Relaxed structures: P4/nmm LaCuOS(001) on C2/m Gd3BiO3(100)

3 cells of LaCuOS(001) on 1 of Gd3BiO3(100), with [100] along [010]; the film is strained by −0.8% and −0.8% in the plane and +0.9% along its normal. The learned potential PET-MAD placed the film on the substrate, for up to three pairs of terminations. DFT then relaxed up to 6 Å on each side of the interface, with the rest of the substrate held and the rest of the film rigid, and the same atoms of each slab alone.

The interface (8 Bi, 18 Cu, 24 Gd, 18 La, 42 O and 18 S atoms), relaxed in r2SCAN+rVV10:
128
Lattice="3.9347 0 0 0 11.7942 0 0 0 61.44" pbc="T T F"
O 3.933 2.961 6.871
Bi 1.965 8.061 7.087
Gd 3.932 5.14 7.496
Gd 3.93 10.626 7.551
Gd 1.966 2.316 7.678
O 1.965 11.754 7.828
O 1.966 4.477 8.2
O 3.933 5.829 9.597
O 3.934 10.346 9.753
Gd 3.931 7.993 9.905
Gd 1.964 11.494 10.24
Bi 0 2.198 10.366
Gd 1.966 5.072 10.387
O 1.966 7.558 10.97
O 1.967 11.376 12.437
Gd 1.967 2.103 13.112
Bi 0 4.946 13.095
Gd 1.967 7.511 13.203
Gd 0 10.92 13.478
O 0 8.603 13.566
O 0 1.306 13.901
O 1.967 2.689 15.306
O 1.967 7.186 15.641
Gd 1.967 4.869 15.73
Gd 0 8.278 16.004
Gd 0 1.891 16.095
Bi 1.967 10.843 16.112
O 0 4.413 16.77
O 0 8.219 18.23
Bi 1.967 1.788 18.888
Gd 0 10.74 18.905
Gd 0 4.353 18.996
Gd 1.967 7.762 19.271
O 1.967 5.445 19.36
O 1.967 9.942 19.694
O 0 11.325 21.099
O 0 4.028 21.434
Gd 0 1.711 21.523
Gd 1.967 5.12 21.797
Bi 0 7.685 21.905
Gd 1.967 10.528 21.888
O 1.967 1.255 22.563
O 1.969 4.992 23.999
Gd 1.959 7.618 24.662
Bi 3.931 10.406 24.698
Gd 1.968 1.119 24.837
Gd 0 4.588 25.005
O 0.005 2.273 25.291
O 3.928 6.761 25.392
O 1.946 8.101 26.856
O 1.973 0.907 27.219
Gd 1.95 10.29 27.462
Gd 3.929 2.044 27.598
Gd 3.909 7.299 27.576
Bi 2.023 4.585 27.683
O 3.902 9.508 28.177
Cu 0.098 4.758 29.52
Cu 0.466 8.92 29.989
Cu 0.536 0.655 30.171
S 1.758 10.71 30.39
S 0.108 2.694 30.713
S 0.257 6.822 30.713
La 2.278 4.782 32.37
La 2.326 8.64 32.534
La 2.344 0.892 32.623
O 0.328 4.774 33.653
O 2.306 2.872 33.812
O 2.307 6.686 33.79
O 0.362 8.681 33.798
O 2.343 10.655 33.804
O 0.368 0.857 33.858
La 0.343 6.691 35.037
La 0.344 2.873 35.067
La 0.37 10.647 35.099
S 2.321 0.84 36.697
S 2.321 4.771 36.697
S 2.321 8.703 36.697
Cu 0.353 0.84 38.062
Cu 2.321 2.806 38.062
Cu 0.353 4.771 38.062
Cu 2.321 6.737 38.062
Cu 0.353 8.703 38.062
Cu 2.321 10.669 38.062
S 0.353 2.806 39.428
S 0.353 6.737 39.428
S 0.353 10.668 39.428
La 2.321 0.84 41.053
La 2.321 4.771 41.053
La 2.321 8.703 41.053
O 0.353 0.84 42.331
O 2.321 2.806 42.332
O 0.353 4.771 42.331
O 2.321 6.737 42.332
O 0.353 8.703 42.331
O 2.321 10.668 42.332
La 0.353 2.806 43.611
La 0.353 6.737 43.611
La 0.353 10.668 43.611
S 2.321 0.84 45.236
S 2.321 4.771 45.236
S 2.321 8.703 45.236
Cu 0.353 0.84 46.601
Cu 2.321 2.806 46.601
Cu 0.353 4.771 46.601
Cu 2.321 6.737 46.601
Cu 0.353 8.703 46.601
Cu 2.321 10.669 46.601
S 0.353 2.806 47.968
S 0.353 6.737 47.968
S 0.353 10.668 47.968
La 2.322 0.84 49.568
La 2.322 4.771 49.568
La 2.322 8.702 49.568
O 0.355 0.841 50.843
O 0.355 4.772 50.843
O 0.355 8.703 50.843
O 2.323 2.806 50.861
O 2.323 6.737 50.861
O 2.323 10.669 50.861
La 0.356 2.807 52.114
La 0.356 6.738 52.114
La 0.356 10.669 52.114
S 2.322 0.831 53.867
S 2.322 4.763 53.867
S 2.322 8.694 53.867
Cu 2.315 2.797 54.674
Cu 2.315 6.729 54.674
Cu 2.315 10.66 54.674

The strained slab of P4/nmm LaCuOS(001) alone (18 Cu, 18 La, 18 O and 18 S atoms), relaxed in r2SCAN+rVV10:
72
Lattice="3.9347 0 0 0 11.7942 0 0 0 38.4" pbc="T T F"
Cu 0.349 0.841 6.832
Cu 0.349 4.772 6.832
Cu 0.349 8.704 6.832
S 0.353 2.807 7.622
S 0.353 6.738 7.622
S 0.353 10.669 7.622
La 2.319 0.842 9.384
La 2.319 4.773 9.384
La 2.319 8.704 9.384
O 0.352 0.842 10.656
O 2.32 2.808 10.674
O 0.352 4.774 10.656
O 2.32 6.739 10.674
O 0.352 8.705 10.656
O 2.32 10.671 10.674
La 0.352 2.808 11.943
La 0.352 6.739 11.943
La 0.352 10.671 11.943
S 2.319 0.842 13.566
S 2.319 4.774 13.566
S 2.319 8.705 13.566
Cu 0.352 0.842 14.932
Cu 2.319 2.808 14.932
Cu 0.352 4.774 14.932
Cu 2.319 6.739 14.932
Cu 0.352 8.705 14.932
Cu 2.319 10.671 14.932
S 0.352 2.808 16.298
S 0.352 6.739 16.298
S 0.352 10.671 16.298
La 2.319 0.842 17.923
La 2.319 4.773 17.923
La 2.319 8.705 17.923
O 0.352 0.842 19.201
O 2.319 2.808 19.202
O 0.352 4.773 19.201
O 2.319 6.739 19.202
O 0.352 8.705 19.201
O 2.319 10.671 19.202
La 0.352 2.808 20.481
La 0.352 6.739 20.481
La 0.352 10.671 20.481
S 2.319 0.842 22.105
S 2.319 4.774 22.105
S 2.319 8.705 22.105
Cu 0.352 0.842 23.471
Cu 2.319 2.808 23.471
Cu 0.352 4.774 23.471
Cu 2.319 6.739 23.471
Cu 0.352 8.705 23.471
Cu 2.319 10.671 23.471
S 0.352 2.808 24.837
S 0.352 6.739 24.837
S 0.352 10.671 24.837
La 2.321 0.842 26.438
La 2.321 4.773 26.438
La 2.321 8.704 26.438
O 0.354 0.843 27.713
O 2.322 2.808 27.731
O 0.354 4.774 27.713
O 2.322 6.739 27.731
O 0.354 8.706 27.713
O 2.322 10.671 27.731
La 0.354 2.809 28.984
La 0.354 6.74 28.984
La 0.354 10.672 28.984
S 2.321 0.833 30.737
S 2.321 4.765 30.737
S 2.321 8.696 30.737
Cu 2.314 2.799 31.544
Cu 2.314 6.731 31.544
Cu 2.314 10.662 31.544
